Relaxed structures: Amm2 BaTiO3(010) on P61 In2Se3(10-10)

6 cells of BaTiO3(010) on 1 of In2Se3(10-10), with [10-1] along [1-210]; the film is strained by +4.0% and −1.2% in the plane and +0.1% along its normal. The learned potential PET-MAD placed the film on the substrate, for up to three pairs of terminations. DFT then relaxed up to 6 Å on each side of the interface, with the rest of the substrate held and the rest of the film rigid, and the same atoms of each slab alone.

The strained slab of Amm2 BaTiO3(010) alone (42 Ba, 126 O and 42 Ti atoms), relaxed in r2SCAN+rVV10:
210
Lattice="7.2031 0 0 0 19.3163 0 0 0 33.6" pbc="T T F"
O 0.204 3.049 7.165
O 2.606 6.268 7.165
O 5.006 9.488 7.165
O 0.204 12.707 7.165
O 2.604 15.928 7.165
O 5.007 19.145 7.166
Ba 0.197 0.672 8.21
Ba 2.598 3.89 8.21
Ba 4.998 7.11 8.209
Ba 0.196 10.329 8.209
Ba 2.596 13.55 8.209
Ba 4.998 16.768 8.21
O 4.868 2.344 8.328
O 0.065 5.564 8.328
O 2.466 8.783 8.328
O 4.867 12.003 8.328
O 0.065 15.221 8.329
O 2.467 18.442 8.328
Ti 4.052 0.597 8.394
Ti 6.453 3.817 8.394
Ti 1.651 7.035 8.394
Ti 4.051 10.256 8.394
Ti 6.452 13.475 8.394
Ti 1.651 16.695 8.395
O 2.446 1.548 9.642
O 4.847 4.767 9.641
O 0.045 7.987 9.642
O 2.446 11.206 9.641
O 4.847 14.425 9.641
O 0.045 17.645 9.641
O 0.126 3.128 9.821
O 2.527 6.348 9.821
O 4.928 9.567 9.821
O 0.126 12.786 9.822
O 2.527 16.006 9.821
O 4.928 19.225 9.822
O 0.127 0.673 11.102
Ti 1.565 2.293 11.098
O 2.528 3.893 11.102
Ti 3.966 5.513 11.098
O 4.929 7.112 11.102
Ti 6.367 8.732 11.098
O 0.127 10.331 11.102
Ti 1.565 11.951 11.098
O 2.528 13.551 11.102
Ti 3.966 15.171 11.098
O 4.929 16.77 11.102
Ti 6.367 18.39 11.098
Ba 5.039 2.306 11.169
Ba 0.236 5.525 11.169
Ba 2.637 8.744 11.169
Ba 5.038 11.964 11.169
Ba 0.237 15.183 11.169
Ba 2.638 18.403 11.169
O 2.546 1.512 12.482
O 4.947 4.731 12.482
O 0.145 7.951 12.482
O 2.546 11.17 12.482
O 4.947 14.39 12.482
O 0.145 17.609 12.482
O 0.139 3.118 12.602
O 2.539 6.338 12.602
O 4.941 9.557 12.602
O 0.138 12.777 12.602
O 2.54 15.996 12.602
O 4.941 19.215 12.602
Ti 3.926 0.609 13.965
Ba 0.247 0.663 13.964
O 4.97 2.326 13.964
Ti 6.327 3.828 13.965
Ba 2.648 3.882 13.964
O 0.168 5.545 13.964
Ti 1.524 7.048 13.965
Ba 5.05 7.101 13.964
O 2.569 8.764 13.964
Ba 0.247 10.321 13.964
Ti 3.926 10.267 13.965
O 4.97 11.984 13.964
Ba 2.648 13.54 13.964
Ti 6.327 13.486 13.965
O 0.168 15.203 13.964
Ti 1.524 16.706 13.965
Ba 5.05 16.76 13.964
O 2.569 18.423 13.964
O 2.528 1.542 15.408
O 0.125 3.152 15.358
O 4.929 4.762 15.408
O 2.526 6.371 15.358
O 0.127 7.981 15.408
O 4.927 9.59 15.358
O 2.528 11.2 15.408
O 0.125 12.81 15.358
O 4.929 14.42 15.408
O 2.526 16.029 15.358
O 0.127 17.639 15.408
O 4.927 19.249 15.358
O 0.168 0.716 16.8
Ti 1.524 2.218 16.802
Ba 5.05 2.272 16.801
O 2.569 3.935 16.8
Ti 3.926 5.438 16.802
Ba 0.247 5.492 16.801
O 4.97 7.155 16.8
Ba 2.648 8.711 16.801
Ti 6.327 8.657 16.802
O 0.168 10.374 16.8
Ti 1.524 11.877 16.802
Ba 5.05 11.931 16.801
O 2.569 13.593 16.8
Ba 0.247 15.15 16.801
Ti 3.926 15.096 16.802
O 4.97 16.813 16.8
Ti 6.327 18.315 16.802
Ba 2.648 18.369 16.801
O 2.526 1.542 18.194
O 0.127 3.152 18.244
O 4.927 4.761 18.194
O 2.528 6.371 18.244
O 0.125 7.981 18.194
O 4.929 9.591 18.244
O 2.526 11.2 18.194
O 0.127 12.81 18.244
O 4.927 14.419 18.194
O 2.528 16.029 18.244
O 0.125 17.639 18.194
O 4.929 19.249 18.244
Ti 3.926 0.609 19.638
Ba 0.247 0.663 19.637
O 4.97 2.326 19.637
Ti 6.327 3.828 19.638
Ba 2.648 3.882 19.637
O 0.168 5.545 19.637
Ti 1.524 7.048 19.638
Ba 5.05 7.101 19.637
O 2.569 8.764 19.637
Ba 0.247 10.321 19.637
Ti 3.926 10.267 19.638
O 4.97 11.984 19.637
Ba 2.648 13.54 19.637
Ti 6.327 13.486 19.638
O 0.168 15.203 19.637
Ti 1.524 16.706 19.638
Ba 5.05 16.76 19.637
O 2.569 18.423 19.637
O 0.125 3.152 21.031
O 2.526 6.371 21.031
O 4.927 9.59 21.031
O 0.125 12.81 21.031
O 2.526 16.029 21.031
O 4.927 19.249 21.031
O 2.528 1.542 21.081
O 4.929 4.762 21.081
O 0.127 7.981 21.081
O 2.528 11.2 21.081
O 4.929 14.42 21.081
O 0.127 17.639 21.081
Ba 5.042 2.318 22.43
Ba 0.239 5.538 22.43
Ba 2.64 8.757 22.43
Ba 5.042 11.977 22.43
Ba 0.239 15.196 22.43
Ba 2.64 18.416 22.43
O 0.135 0.683 22.494
Ti 1.567 2.306 22.501
O 2.536 3.902 22.494
Ti 3.968 5.526 22.501
O 4.937 7.122 22.494
Ti 6.369 8.745 22.501
O 0.135 10.341 22.494
Ti 1.567 11.964 22.501
O 2.536 13.56 22.494
Ti 3.968 15.184 22.501
O 4.937 16.78 22.494
Ti 6.369 18.403 22.501
O 0.14 3.14 23.788
O 2.541 6.359 23.788
O 4.942 9.579 23.788
O 0.14 12.798 23.788
O 2.541 16.018 23.788
O 4.942 19.237 23.788
O 2.457 1.556 23.946
O 4.858 4.776 23.946
O 0.056 7.995 23.946
O 2.457 11.215 23.946
O 4.858 14.434 23.946
O 0.056 17.653 23.946
Ti 4.063 0.608 25.212
Ti 6.464 3.827 25.212
Ti 1.662 7.046 25.212
Ti 4.063 10.266 25.212
Ti 6.464 13.485 25.212
Ti 1.662 16.705 25.212
O 4.866 2.361 25.29
O 0.064 5.581 25.29
O 2.465 8.8 25.29
O 4.866 12.02 25.29
O 0.064 15.239 25.29
O 2.465 18.458 25.29
Ba 0.209 0.674 25.399
Ba 2.61 3.893 25.399
Ba 5.011 7.112 25.399
Ba 0.209 10.332 25.399
Ba 2.61 13.551 25.399
Ba 5.011 16.771 25.399
O 0.211 3.063 26.445
O 2.612 6.282 26.445
O 5.013 9.502 26.445
O 0.211 12.721 26.445
O 2.612 15.941 26.445
O 5.013 19.16 26.445

The interface (42 Ba, 48 In, 126 O, 72 Se and 42 Ti atoms), relaxed in r2SCAN+rVV10:
330
Lattice="7.2031 0 0 0 19.3163 0 0 0 60.48" pbc="T T F"
Se 1.992 7.139 7.052
Se 1.872 12.246 7.203
Se 4.863 9.611 7.375
In 4.394 7.189 7.925
In 2.194 9.88 7.924
Se 1.607 3.582 9.151
Se 5.685 5.518 9.211
Se 6.052 0.214 9.311
Se 1.3 16.096 9.307
In 0.967 6.34 9.386
Se 5.806 12.927 9.374
In 1.224 13.556 9.368
In 6.468 2.644 9.708
In 5.927 10.398 9.671
Se 0.909 9.1 10.033
Se 2.375 19.102 11.343
Se 2.63 6.308 11.459
Se 4.257 10.029 11.548
In 4.848 0.385 11.587
In 2.626 3.654 11.567
Se 4.916 15.878 11.551
In 4.637 13.115 11.731
In 2.253 16.042 11.667
Se 2.059 13.185 11.838
Se 5.124 3.087 11.916
Se 5.843 6.829 13.186
Se 1.269 9.607 13.369
Se 1.067 2.896 13.474
In 1.193 6.973 13.544
In 5.827 9.669 13.57
In 1.377 0.011 13.71
In 6.01 16.631 13.735
Se 6.136 12.555 13.805
Se 5.934 19.265 13.91
Se 1.36 16.488 14.094
Se 5.115 3.61 15.354
In 4.775 6.45 15.532
Se 2.201 12.826 15.525
In 2.55 3.23 15.602
In 2.314 10.192 15.678
Se 2.874 0.391 15.807
Se 2.191 6.116 15.752
In 4.723 13.412 15.773
Se 4.534 16.046 15.795
Se 4.726 9.335 15.917
Se 6.079 18.993 17.6
In 6.081 3.753 17.744
Se 6.271 6.388 17.722
Se 0.728 10.049 17.71
In 1.287 0.534 17.839
Se 1.41 15.774 17.765
In 1.052 12.889 17.916
Se 1.401 3.168 17.993
In 6.03 16.108 17.986
Se 5.689 13.268 18.164
Se 2.241 6.829 19.424
Se 4.87 9.607 19.607
Se 4.669 2.896 19.712
In 4.794 6.973 19.782
In 2.225 9.669 19.808
In 4.978 0.011 19.948
Se 2.534 12.555 20.043
In 2.409 16.631 19.973
Se 2.333 19.265 20.148
Se 4.962 16.488 20.332
Se 1.514 3.61 21.592
In 6.151 3.23 21.84
In 1.173 6.45 21.77
Se 5.802 12.826 21.763
In 5.916 10.192 21.916
Se 6.476 0.391 22.046
Se 5.793 6.116 21.99
In 1.122 13.412 22.012
Se 0.932 16.046 22.033
Se 1.124 9.335 22.155
Se 2.478 18.993 23.838
Se 4.329 10.049 23.948
In 2.48 3.753 23.982
Se 2.67 6.388 23.96
Se 5.012 15.774 24.003
In 4.889 0.534 24.077
Se 5.002 3.168 24.231
In 4.654 12.889 24.154
In 2.428 16.108 24.224
Se 2.088 13.268 24.402
Se 5.843 6.829 25.662
Se 1.269 9.607 25.845
Se 1.067 2.896 25.95
In 1.193 6.973 26.02
In 5.827 9.669 26.046
In 1.377 0.011 26.186
In 6.01 16.631 26.211
Se 6.136 12.555 26.281
Se 5.934 19.265 26.386
Se 1.36 16.488 26.57
Se 5.04 3.66 27.801
Se 2.042 12.712 27.807
In 2.485 3.479 28.077
In 4.862 6.551 28.076
Se 2.883 0.395 28.223
In 2.305 10.059 28.226
In 4.546 13.232 28.153
Se 2.218 6.276 28.268
Se 4.603 15.896 28.326
Se 4.8 9.454 28.396
In 1.032 0.626 29.937
Se 6.058 18.628 30.13
In 5.932 4.109 30.206
In 0.96 12.49 30.207
Se 1.163 3.17 30.377
Se 6.033 6.631 30.355
Se 1.516 15.191 30.415
In 6.126 15.545 30.43
Se 5.593 12.85 30.514
Se 1.539 10.091 30.734
In 4.862 0.67 31.932
Se 4.326 3.138 31.952
Se 2.333 19.14 32.086
In 2.721 16.6 32.18
Se 5.1 15.862 32.755
O 5.146 0.367 33.98
O 0.267 13.326 34.056
O 0.034 3.705 34.151
O 2.339 6.919 34.152
O 4.763 10.209 34.168
O 2.315 16.597 34.208
Ba 4.915 12.64 34.762
Ba 7.151 6.114 34.998
Ba 2.394 9.322 34.96
Ba 4.865 2.868 35.183
Ba 0.034 15.706 35.233
O 4.878 7.681 35.3
O 0.073 10.877 35.322
Ba 2.463 19.005 35.344
O 0.226 1.224 35.394
Ti 0.998 2.983 35.389
O 2.53 4.431 35.35
Ti 3.322 6.169 35.371
Ti 5.717 9.405 35.392
Ti 0.994 12.528 35.416
O 2.643 14.138 35.354
Ti 3.444 15.78 35.472
O 4.94 17.375 35.47
Ti 5.903 18.989 35.475
O 2.562 11.666 36.53
O 4.959 5.224 36.604
O 0.134 8.437 36.567
O 4.957 14.907 36.608
O 0.186 18.111 36.606
O 4.926 0.483 36.739
O 2.607 2.035 36.673
O 0.082 3.659 36.814
O 2.469 6.867 36.808
O 4.874 10.072 36.836
O 0.073 13.331 36.762
O 2.525 16.506 36.828
Ti 1.014 7.701 38.017
O 2.454 9.341 38.047
Ti 3.42 10.903 38.009
Ti 3.484 1.315 38.118
O 4.892 2.881 38.118
Ti 5.855 4.509 38.055
O 0.056 6.108 38.076
Ba 4.748 7.688 38.142
O 4.875 12.557 38.085
Ti 5.829 14.103 38.067
O 0.108 15.785 38.092
Ti 1.076 17.353 38.124
O 2.517 18.989 38.106
Ba 0.004 1.292 38.161
Ba 2.368 4.495 38.151
Ba 7.147 10.897 38.152
Ba 2.375 14.105 38.158
Ba 4.79 17.36 38.186
O 0.058 8.494 39.431
O 2.454 11.711 39.42
O 4.859 14.931 39.449
O 2.474 2.051 39.486
O 4.869 5.272 39.454
O 0.073 18.149 39.463
O 4.888 0.442 39.569
O 0.081 3.666 39.584
O 2.473 6.886 39.585
O 4.865 10.104 39.587
O 0.06 13.325 39.571
O 2.455 16.547 39.579
O 0.038 1.24 40.94
Ba 4.761 2.903 40.941
Ti 1.083 2.957 40.942
O 2.439 4.459 40.94
Ba 7.162 6.122 40.941
Ti 3.484 6.176 40.942
O 4.84 7.679 40.94
Ba 2.36 9.342 40.941
Ti 5.885 9.396 40.942
O 0.038 10.898 40.94
Ti 1.083 12.615 40.942
Ba 4.761 12.561 40.941
O 2.439 14.117 40.94
Ti 3.484 15.834 40.942
Ba 7.162 15.78 40.941
O 4.84 17.337 40.94
Ba 2.36 19 40.941
Ti 5.885 19.054 40.942
O 4.883 0.414 42.334
O 0.081 3.633 42.334
O 2.482 6.853 42.334
O 4.883 10.072 42.334
O 0.081 13.291 42.334
O 2.482 16.511 42.334
O 2.48 2.023 42.384
O 4.881 5.243 42.384
O 0.079 8.462 42.384
O 2.48 11.681 42.384
O 4.881 14.901 42.384
O 0.079 18.12 42.384
Ti 3.484 1.347 43.778
Ba 7.162 1.293 43.777
O 4.84 2.849 43.777
Ba 2.36 4.513 43.777
Ti 5.885 4.566 43.778
O 0.038 6.069 43.777
Ba 4.761 7.732 43.777
Ti 1.083 7.786 43.778
O 2.439 9.288 43.777
Ti 3.484 11.005 43.778
Ba 7.162 10.951 43.777
O 4.84 12.508 43.777
Ba 2.36 14.171 43.777
Ti 5.885 14.225 43.778
O 0.038 15.727 43.777
Ti 1.083 17.444 43.778
Ba 4.761 17.39 43.777
O 2.439 18.947 43.777
O 4.881 0.414 45.221
O 2.482 2.024 45.171
O 0.079 3.633 45.221
O 4.883 5.243 45.171
O 2.48 6.852 45.221
O 0.081 8.462 45.171
O 4.881 10.072 45.221
O 2.482 11.682 45.171
O 0.079 13.291 45.221
O 4.883 14.901 45.171
O 2.48 16.511 45.221
O 0.081 18.121 45.171
O 0.038 1.24 46.613
Ba 4.761 2.903 46.614
Ti 1.083 2.957 46.615
O 2.439 4.459 46.613
Ba 7.162 6.122 46.614
Ti 3.484 6.176 46.615
O 4.84 7.679 46.613
Ba 2.36 9.342 46.614
Ti 5.885 9.396 46.615
O 0.038 10.898 46.613
Ti 1.083 12.615 46.615
Ba 4.761 12.561 46.614
O 2.439 14.117 46.613
Ti 3.484 15.834 46.615
Ba 7.162 15.78 46.614
O 4.84 17.337 46.613
Ba 2.36 19 46.614
Ti 5.885 19.054 46.615
O 4.883 0.414 48.007
O 0.081 3.633 48.007
O 2.482 6.853 48.007
O 4.883 10.072 48.007
O 0.081 13.291 48.007
O 2.482 16.511 48.007
O 2.48 2.023 48.057
O 4.881 5.243 48.057
O 0.079 8.462 48.057
O 2.48 11.681 48.057
O 4.881 14.901 48.057
O 0.079 18.12 48.057
Ba 7.17 1.247 49.406
Ba 2.368 4.466 49.406
Ba 4.769 7.686 49.406
Ba 7.17 10.905 49.406
Ba 2.368 14.125 49.406
Ba 4.769 17.344 49.406
Ti 3.442 1.259 49.477
O 4.873 2.883 49.471
Ti 5.843 4.479 49.477
O 0.071 6.102 49.471
Ti 1.041 7.698 49.477
O 2.472 9.321 49.471
Ti 3.442 10.917 49.477
O 4.873 12.541 49.471
Ti 5.843 14.137 49.477
O 0.071 15.76 49.471
Ti 1.041 17.356 49.477
O 2.472 18.98 49.471
O 4.869 0.425 50.765
O 0.066 3.645 50.765
O 2.467 6.864 50.765
O 4.869 10.084 50.765
O 0.066 13.303 50.765
O 2.467 16.523 50.765
O 2.551 2.009 50.922
O 4.952 5.229 50.922
O 0.15 8.448 50.922
O 2.551 11.667 50.922
O 4.952 14.887 50.922
O 0.15 18.106 50.922
Ti 0.945 2.958 52.189
Ti 3.346 6.177 52.189
Ti 5.747 9.397 52.189
Ti 0.945 12.616 52.189
Ti 3.346 15.835 52.189
Ti 5.747 19.055 52.189
O 0.142 1.204 52.266
O 2.543 4.424 52.266
O 4.944 7.643 52.266
O 0.142 10.862 52.266
O 2.543 14.082 52.266
O 4.944 17.301 52.266
Ba 4.799 2.892 52.375
Ba 7.2 6.111 52.375
Ba 2.398 9.331 52.375
Ba 4.799 12.55 52.375
Ba 7.2 15.769 52.375
Ba 2.398 18.989 52.375
O 4.797 0.502 53.421
O 7.198 3.722 53.421
O 2.396 6.941 53.421
O 4.797 10.161 53.421
O 7.198 13.38 53.421
O 2.396 16.599 53.421
